Relaxed structures: Im-3m Ta(110) on P212121 GeF2(101)

12 cells of Ta(110) on 2 of GeF2(101), with [1-10] along [10-1]; the film is strained by +3.0% and −2.4% in the plane and −0.5% along its normal. The learned potential PET-MAD placed the film on the substrate, for up to three pairs of terminations. DFT then relaxed up to 6 Å on each side of the interface, with the rest of the substrate held and the rest of the film rigid, and the same atoms of each slab alone.

The interface (F80Ge40Ta60), relaxed in r2SCAN+rVV10:
180
Lattice="0 9.093 0 -10.1806 0 0 0 0 43.2" pbc="T T F"
Ge -10.174 3.523 6.742
Ge -5.084 3.523 6.742
F -5.558 0.706 7
F -0.467 0.706 7
F -9.705 5.229 7.152
F -4.615 5.229 7.152
Ge -7.561 6.536 7.624
Ge -2.471 6.536 7.624
F -8.797 7.963 7.648
F -3.707 7.963 7.648
F -8.774 2.871 7.843
F -3.684 2.871 7.843
F -6.229 3.509 8.337
F -1.139 3.509 8.337
Ge -10.099 0.146 8.592
Ge -5.008 0.146 8.592
F -6.245 7.738 8.554
F -1.154 7.738 8.554
F -7.226 1.248 9.299
F -2.136 1.248 9.299
F -8.053 6.017 9.302
F -2.963 6.017 9.302
Ge -7.606 2.972 9.621
Ge -2.516 2.972 9.621
Ge -10.176 5.764 10.733
Ge -5.086 5.764 10.733
F -5.562 2.81 10.969
F -0.471 2.81 10.969
F -9.748 7.471 11.207
F -4.658 7.471 11.207
Ge -7.654 8.628 11.687
Ge -2.564 8.628 11.687
F -8.814 1.017 11.767
F -3.724 1.017 11.767
F -8.985 5.09 12.049
F -3.895 5.09 12.049
F -6.44 5.878 12.326
F -1.35 5.878 12.326
F -6.286 0.846 12.595
F -1.195 0.846 12.595
Ge -5.13 2.349 12.694
Ge -0.04 2.349 12.694
F -7.164 3.438 13.119
F -2.073 3.438 13.119
F -8.107 8.157 13.43
F -3.017 8.157 13.43
Ge -7.596 5.166 13.653
Ge -2.506 5.166 13.653
Ge -10.141 7.941 14.579
Ge -5.051 7.941 14.579
F -5.562 4.95 14.802
F -0.472 4.95 14.802
F -9.709 0.576 15.113
F -4.619 0.576 15.113
Ge -7.675 1.665 15.538
Ge -2.585 1.665 15.538
F -8.831 3.168 15.637
F -3.74 3.168 15.637
F -8.985 7.229 15.906
F -3.895 7.229 15.906
F -6.44 8.017 16.183
F -1.35 8.017 16.183
F -6.286 2.985 16.452
F -1.195 2.985 16.452
Ge -5.13 4.488 16.55
Ge -0.04 4.488 16.55
F -7.164 5.577 16.976
F -2.073 5.577 16.976
F -8.107 1.203 17.287
F -3.017 1.203 17.287
Ge -7.596 7.305 17.509
Ge -2.506 7.305 17.509
Ge -10.141 0.987 18.436
Ge -5.051 0.987 18.436
F -5.562 7.089 18.659
F -0.472 7.089 18.659
F -9.709 2.715 18.97
F -4.619 2.715 18.97
Ge -7.675 3.804 19.395
Ge -2.585 3.804 19.395
F -8.831 5.307 19.494
F -3.74 5.307 19.494
F -8.985 0.275 19.763
F -3.895 0.275 19.763
F -6.447 1.042 20.016
F -1.29 0.994 20.248
F -1.245 5.189 20.325
F -6.298 5.157 20.364
Ge -5.095 6.625 20.397
Ge -0.129 6.679 20.441
F -7.127 7.766 20.82
F -2.03 7.688 20.858
F -2.801 3.238 21.088
F -8.235 3.314 21.125
Ge -7.639 0.349 21.352
Ge -2.599 0.308 21.416
Ge -5.089 3.093 22.106
Ge -9.815 3.578 22.495
F -4.327 4.86 22.496
F -8.794 5.146 23.127
F -6.465 3.633 23.195
F -8.176 7.76 23.352
F -1.561 1.378 23.545
F -8.976 2.412 23.487
F -4.011 2.542 23.544
Ge -2.665 5.376 23.512
Ge -7.194 6.259 23.515
F -5.518 0.547 23.725
F -0.605 7.666 23.733
F -3.5 6.901 23.809
Ge -4.846 1.453 25.129
F -3.363 4.522 25.161
Ge -10.048 8.369 25.203
Ge -1.734 1.043 25.331
F -7.824 6.127 25.423
Ge -6.85 3.008 25.466
F -0.086 4.01 25.794
F -5.211 6.208 25.855
F -1.724 6.163 25.852
F -6.77 8.348 25.886
Ta -3.495 5.448 27.144
Ta -3.49 0.876 27.195
Ta -1.746 3.108 27.192
Ta -8.676 3.181 27.212
Ta -6.831 5.303 27.209
Ta -8.514 7.653 27.155
Ta -6.951 0.915 27.266
Ta -0.003 0.872 27.28
Ta -0.15 5.513 27.297
Ta -5.17 7.767 27.276
Ta -1.816 7.788 27.273
Ta -5.132 3.101 27.379
Ta -3.45 3.175 29.534
Ta -0.09 3.176 29.519
Ta -8.548 5.447 29.519
Ta -5.149 5.448 29.507
Ta -1.794 5.456 29.517
Ta -6.86 7.71 29.534
Ta -0.066 7.724 29.538
Ta -8.559 0.904 29.562
Ta -5.169 0.881 29.561
Ta -1.765 0.912 29.573
Ta -6.879 3.17 29.562
Ta -3.457 7.74 29.555
Ta -6.855 0.893 31.828
Ta -3.461 0.893 31.828
Ta -0.068 0.893 31.828
Ta -8.552 3.167 31.828
Ta -5.158 3.167 31.828
Ta -1.764 3.167 31.828
Ta -6.855 5.44 31.828
Ta -3.461 5.44 31.828
Ta -0.068 5.44 31.828
Ta -8.552 7.713 31.828
Ta -5.158 7.713 31.828
Ta -1.764 7.713 31.828
Ta -8.552 0.895 34.179
Ta -5.159 0.895 34.179
Ta -1.765 0.895 34.179
Ta -6.856 3.168 34.179
Ta -3.462 3.168 34.179
Ta -0.068 3.168 34.179
Ta -8.552 5.441 34.179
Ta -5.159 5.441 34.179
Ta -1.765 5.441 34.179
Ta -6.856 7.715 34.179
Ta -3.462 7.715 34.179
Ta -0.068 7.715 34.179
Ta -6.859 0.894 36.364
Ta -3.465 0.894 36.364
Ta -0.072 0.894 36.364
Ta -8.556 3.167 36.364
Ta -5.162 3.167 36.364
Ta -1.769 3.167 36.364
Ta -6.859 5.44 36.364
Ta -3.465 5.44 36.364
Ta -0.072 5.44 36.364
Ta -8.556 7.713 36.364
Ta -5.162 7.713 36.364
Ta -1.769 7.713 36.364

The strained slab of Im-3m Ta(110) alone (Ta60), relaxed in r2SCAN+rVV10:
60
Lattice="0 9.093 0 -10.1806 0 0 0 0 22.4" pbc="T T F"
Ta -9.98 0.989 6.704
Ta -6.586 0.989 6.704
Ta -3.192 0.989 6.704
Ta -8.283 3.263 6.704
Ta -4.889 3.263 6.704
Ta -1.496 3.263 6.704
Ta -9.98 5.536 6.704
Ta -6.586 5.536 6.704
Ta -3.192 5.536 6.704
Ta -8.283 7.809 6.704
Ta -4.889 7.809 6.704
Ta -1.496 7.809 6.704
Ta -8.283 0.989 8.908
Ta -4.889 0.989 8.908
Ta -1.496 0.989 8.908
Ta -9.979 3.263 8.908
Ta -6.586 3.263 8.908
Ta -3.192 3.263 8.908
Ta -8.283 5.536 8.908
Ta -4.889 5.536 8.908
Ta -1.496 5.536 8.908
Ta -9.979 7.809 8.908
Ta -6.586 7.809 8.908
Ta -3.192 7.809 8.908
Ta -9.98 0.989 11.201
Ta -6.586 0.989 11.201
Ta -3.192 0.989 11.201
Ta -8.283 3.263 11.201
Ta -4.889 3.263 11.201
Ta -1.496 3.263 11.201
Ta -9.98 5.536 11.201
Ta -6.586 5.536 11.201
Ta -3.192 5.536 11.201
Ta -8.283 7.809 11.201
Ta -4.889 7.809 11.201
Ta -1.496 7.809 11.201
Ta -8.284 0.991 13.552
Ta -4.89 0.991 13.552
Ta -1.496 0.991 13.552
Ta -9.98 3.264 13.552
Ta -6.587 3.264 13.552
Ta -3.193 3.264 13.552
Ta -8.284 5.537 13.552
Ta -4.89 5.537 13.552
Ta -1.496 5.537 13.552
Ta -9.98 7.811 13.552
Ta -6.587 7.811 13.552
Ta -3.193 7.811 13.552
Ta -9.984 0.99 15.737
Ta -6.59 0.99 15.737
Ta -3.197 0.99 15.737
Ta -8.287 3.263 15.737
Ta -4.894 3.263 15.737
Ta -1.5 3.263 15.737
Ta -9.984 5.536 15.737
Ta -6.59 5.536 15.737
Ta -3.197 5.536 15.737
Ta -8.287 7.809 15.737
Ta -4.894 7.809 15.737
Ta -1.5 7.809 15.737
